Relaxed surfaces of SnCaSe2 (I41/amd)

Miller indices refer to the conventional cell with roughly a = 6.0 Å, c = 11.9 Å. A slab's termination, or an adsorbate's site, needn't be the most stable one. Unless it was free, the lattice is the bulk crystal's, which may come from another functional.

A (100) slab (8 Ca, 16 Se and 8 Sn atoms), relaxed in r2SCAN+rVV10:
32
Lattice="5.9578 0 0 0 11.9661 0 0 0 23.9567" pbc="T T F"
Sn 0 0.161 7.474
Sn 2.979 2.831 7.474
Se 0 3.033 7.505
Se 2.979 11.925 7.505
Se 2.979 6.089 7.615
Se 0 8.869 7.615
Ca 0 5.949 7.702
Ca 2.979 9.009 7.702
Se 0 0.049 10.211
Se 2.979 2.942 10.211
Ca 2.979 0.013 10.407
Ca 0 2.978 10.407
Sn 2.979 5.987 10.376
Sn 0 8.97 10.376
Se 0 5.959 10.554
Se 2.979 8.999 10.554
Se 0 3.016 13.403
Se 2.979 11.942 13.403
Sn 0 0.004 13.58
Sn 2.979 2.987 13.58
Ca 0 5.996 13.55
Ca 2.979 8.961 13.55
Se 2.979 6.032 13.745
Se 0 8.925 13.745
Se 0 0.106 16.342
Se 2.979 2.885 16.342
Ca 0 3.026 16.255
Ca 2.979 11.932 16.255
Se 0 5.942 16.451
Sn 2.979 6.144 16.483
Sn 0 8.814 16.483
Se 2.979 9.016 16.451

A (001) slab (6 Ca, 12 Se and 6 Sn atoms), relaxed in r2SCAN+rVV10:
24
Lattice="5.9578 0 0 0 5.9578 0 0 0 30.0498" pbc="T T F"
Se 2.979 0 7.599
Se 0 2.979 7.606
Sn 0 0 7.663
Ca 2.979 2.979 7.673
Sn 0 2.979 10.444
Se 0 0 10.459
Ca 2.979 0 10.5
Se 2.979 2.979 10.54
Ca 0 0 13.528
Se 2.979 0 13.46
Se 0 2.979 13.6
Sn 2.979 2.979 13.562
Se 0 0 16.45
Sn 2.979 0 16.488
Ca 0 2.979 16.522
Se 2.979 2.979 16.59
Se 2.979 0 19.509
Ca 2.979 2.979 19.55
Sn 0 0 19.605
Se 0 2.979 19.591
Se 0 0 22.444
Ca 2.979 0 22.376
Sn 0 2.979 22.386
Se 2.979 2.979 22.45

A (101) slab (6 Ca, 12 Se and 6 Sn atoms), relaxed in r2SCAN+rVV10:
24
Lattice="5.9578 0 0 -2.9789 6.6836 0 0 0 29.6867" pbc="T T F"
Se 0 2.851 7.602
Sn 2.979 2.869 7.585
Se 2.979 5.33 8.925
Ca 0 5.273 8.95
Se 2.979 1.383 9.92
Ca 0 1.407 10.038
Sn 2.979 4.086 11.473
Se 0 4.006 11.563
Se 0 0.041 12.803
Sn 0 6.652 12.865
Ca 0 2.678 14.206
Se 2.979 2.685 14.327
Se 0 5.394 15.36
Ca 2.979 5.401 15.481
Sn 2.979 1.427 16.821
Se 0 1.354 16.884
Se 2.979 4.073 18.123
Sn 0 3.993 18.214
Ca 2.979 6.672 19.649
Se 2.979 0.012 19.767
Ca 2.979 2.806 20.736
Se 0 2.749 20.762
Sn 0 5.21 22.102
Se 2.979 5.228 22.084

A (211) slab (8 Ca, 16 Se and 8 Sn atoms), relaxed in r2SCAN+rVV10:
32
Lattice="7.3174 0 0 0.0412 11.1595 0 0 0 24.7727" pbc="T T F"
Sn 0.117 0.27 7.585
Se 3.803 5.727 7.626
Se 2.464 1.564 8.198
Ca 6.128 7.087 8.444
Se 0.942 9.066 8.556
Ca 4.737 3.345 8.9
Sn 3.554 10.439 9.267
Se 7.268 4.745 9.556
Se 6.137 0.895 9.909
Sn 2.593 6.39 9.874
Ca 1.245 2.371 10.731
Se 5.033 7.869 10.936
Se 3.514 4.186 11.345
Ca 0.046 9.62 11.327
Se 2.6 11.004 11.746
Sn 6.161 5.565 11.995
Sn 4.856 1.618 12.778
Se 1.141 7.339 13.027
Se 0.185 2.997 13.428
Ca 3.695 8.723 13.446
Se 6.025 10.474 13.837
Ca 2.454 4.813 14.042
Sn 1.107 0.794 14.899
Se 4.88 6.289 14.864
Se 3.749 2.438 15.217
Sn 0.187 7.905 15.506
Ca 6.28 3.838 15.873
Se 2.799 9.277 16.216
Ca 4.889 0.097 16.329
Se 1.236 5.62 16.575
Se 7.214 1.456 17.147
Sn 3.583 6.914 17.188
